Relaxed surfaces of La3CuGe2 (Pnma)

Miller indices refer to the conventional cell with roughly a = 12.1 Å, b = 4.4 Å, c = 11.9 Å. A slab's termination, or an adsorbate's site, needn't be the most stable one. Unless it was free, the lattice is the bulk crystal's, which may come from another functional.

A (101) slab (8 Cu, 16 Ge and 24 La atoms, net moment 14.6 μB), relaxed in r2SCAN:
48
Lattice="4.3656 0 0 0 17.1858 0 0 0 32.5964" pbc="T T F"
La 1.091 0.87 7.93
La 3.274 14.449 8.509
Ge 3.274 2.6 9.386
La 1.091 4.876 9.419
Cu 3.274 0.065 9.749
Ge 3.274 11.578 9.699
La 1.091 9.361 10.15
Ge 1.091 15.941 10.156
Ge 3.274 6.874 10.591
La 1.091 12.935 11.39
La 1.091 1.624 11.561
Cu 1.091 6.505 11.912
Cu 3.274 10.834 12.055
La 3.274 15.679 12.574
La 3.274 4.464 12.864
Ge 1.091 10.368 13.274
La 3.274 8.112 13.492
Ge 3.274 1.359 13.85
Cu 1.091 0.043 14.263
Ge 1.091 6 14.521
Ge 1.091 14.649 14.68
La 3.274 12.332 14.772
La 1.091 2.774 15.758
La 3.274 16.37 16.222
La 1.091 9.459 16.374
La 3.274 5.869 16.838
La 1.091 13.497 17.825
Ge 3.274 11.18 17.916
Ge 3.274 2.644 18.075
Cu 3.274 8.6 18.334
Ge 1.091 7.285 18.746
La 1.091 0.531 19.105
Ge 3.274 15.461 19.322
La 1.091 4.18 19.732
La 1.091 10.15 20.023
Cu 1.091 14.995 20.542
Cu 3.274 2.139 20.685
La 3.274 7.019 21.036
La 3.274 12.894 21.207
Ge 1.091 1.769 22.006
Ge 3.274 9.888 22.44
La 3.274 16.468 22.447
Cu 1.091 8.578 22.848
Ge 1.091 14.251 22.898
La 3.274 3.767 23.177
Ge 1.091 6.044 23.211
La 1.091 11.38 24.087
La 3.274 7.773 24.667

A (001) slab (4 Cu, 8 Ge and 12 La atoms, net moment 7.5 μB), relaxed in r2SCAN:
24
Lattice="4.3656 0 0 0 12.1451 0 0 0 26.4037" pbc="T T F"
La 1.091 3.558 7.976
Ge 1.091 0.472 8.277
Cu 3.274 1.556 8.778
La 3.274 6.666 8.862
La 3.274 10.65 9.137
Ge 3.274 3.761 10.157
Ge 1.091 8.41 10.194
La 1.091 1.535 11.076
Cu 1.091 10.582 11.53
La 1.091 5.388 11.803
Ge 3.274 11.72 12.22
La 3.274 8.572 12.463
La 3.274 2.499 13.941
Ge 3.274 5.647 14.184
La 1.091 11.46 14.6
Cu 1.091 4.509 14.874
La 1.091 7.608 15.328
Ge 1.091 2.338 16.21
Ge 3.274 9.834 16.247
La 3.274 4.577 17.267
La 3.274 0.593 17.542
Cu 3.274 7.628 17.626
Ge 1.091 6.545 18.126
La 1.091 9.63 18.427

A (102) slab (8 Cu, 16 Ge and 24 La atoms, net moment 12.9 μB), relaxed in r2SCAN:
48
Lattice="4.3656 0 0 0 27.1635 0 0 0 26.5279" pbc="T T F"
La 3.274 4.113 8.006
La 3.274 0.149 9.034
Ge 3.274 12.594 9.041
La 3.274 20.173 9.019
La 1.091 14.804 9.059
Ge 1.091 2.351 9.356
Ge 3.274 17.175 9.456
La 1.091 23.921 9.499
Cu 1.091 4.966 9.937
La 3.274 9.464 9.891
Cu 1.091 11.717 9.861
Ge 3.274 6.227 10.091
Ge 1.091 21.096 11.034
Cu 3.274 22.464 11.047
Cu 3.274 15.53 11.291
La 1.091 17.806 11.449
La 3.274 3.318 11.473
Ge 3.274 25.005 11.491
Ge 1.091 10.081 11.929
La 3.274 12.564 12.004
La 1.091 0.112 12.154
La 1.091 6.874 12.312
Ge 1.091 14.817 12.405
La 1.091 23.36 13.229
La 3.274 20.132 13.299
Ge 3.274 1.512 14.123
La 3.274 9.455 14.216
La 3.274 16.217 14.374
La 1.091 3.765 14.524
Ge 3.274 6.248 14.599
Ge 1.091 18.487 15.037
La 1.091 13.011 15.055
La 3.274 25.686 15.079
Cu 1.091 0.798 15.237
Cu 1.091 21.029 15.481
Ge 3.274 22.397 15.494
Ge 1.091 10.102 16.437
La 1.091 6.864 16.637
Cu 3.274 11.363 16.591
Cu 3.274 4.612 16.667
La 3.274 19.572 17.029
Ge 1.091 26.317 17.072
Ge 3.274 13.977 17.172
La 3.274 1.525 17.469
Ge 1.091 3.734 17.487
La 1.091 16.18 17.494
La 1.091 23.32 17.509
La 1.091 12.216 18.522

A (100) slab (4 Cu, 8 Ge and 12 La atoms, net moment 7.7 μB), relaxed in r2SCAN:
24
Lattice="4.3656 0 0 0 12.1593 0 0 0 27.0814" pbc="T T F"
Ge 3.274 3.706 8.053
La 1.091 1.586 8.253
La 3.274 6.652 8.798
Cu 1.091 4.459 9.026
Ge 3.274 12.12 9.891
La 1.091 9.818 9.99
Ge 1.091 6.185 10.983
La 3.274 3.813 11.138
Cu 3.274 10.582 11.932
La 1.091 0.775 12.088
La 3.274 7.586 12.797
Ge 1.091 9.95 13.137
Ge 3.274 2.21 13.945
La 1.091 4.573 14.284
La 3.274 11.384 14.994
Cu 1.091 1.578 15.149
La 1.091 8.346 15.943
Ge 3.274 5.975 16.098
La 3.274 2.342 17.091
Ge 1.091 0.039 17.19
Cu 3.274 7.7 18.056
La 1.091 5.508 18.284
La 3.274 10.574 18.828
Ge 1.091 8.454 19.029
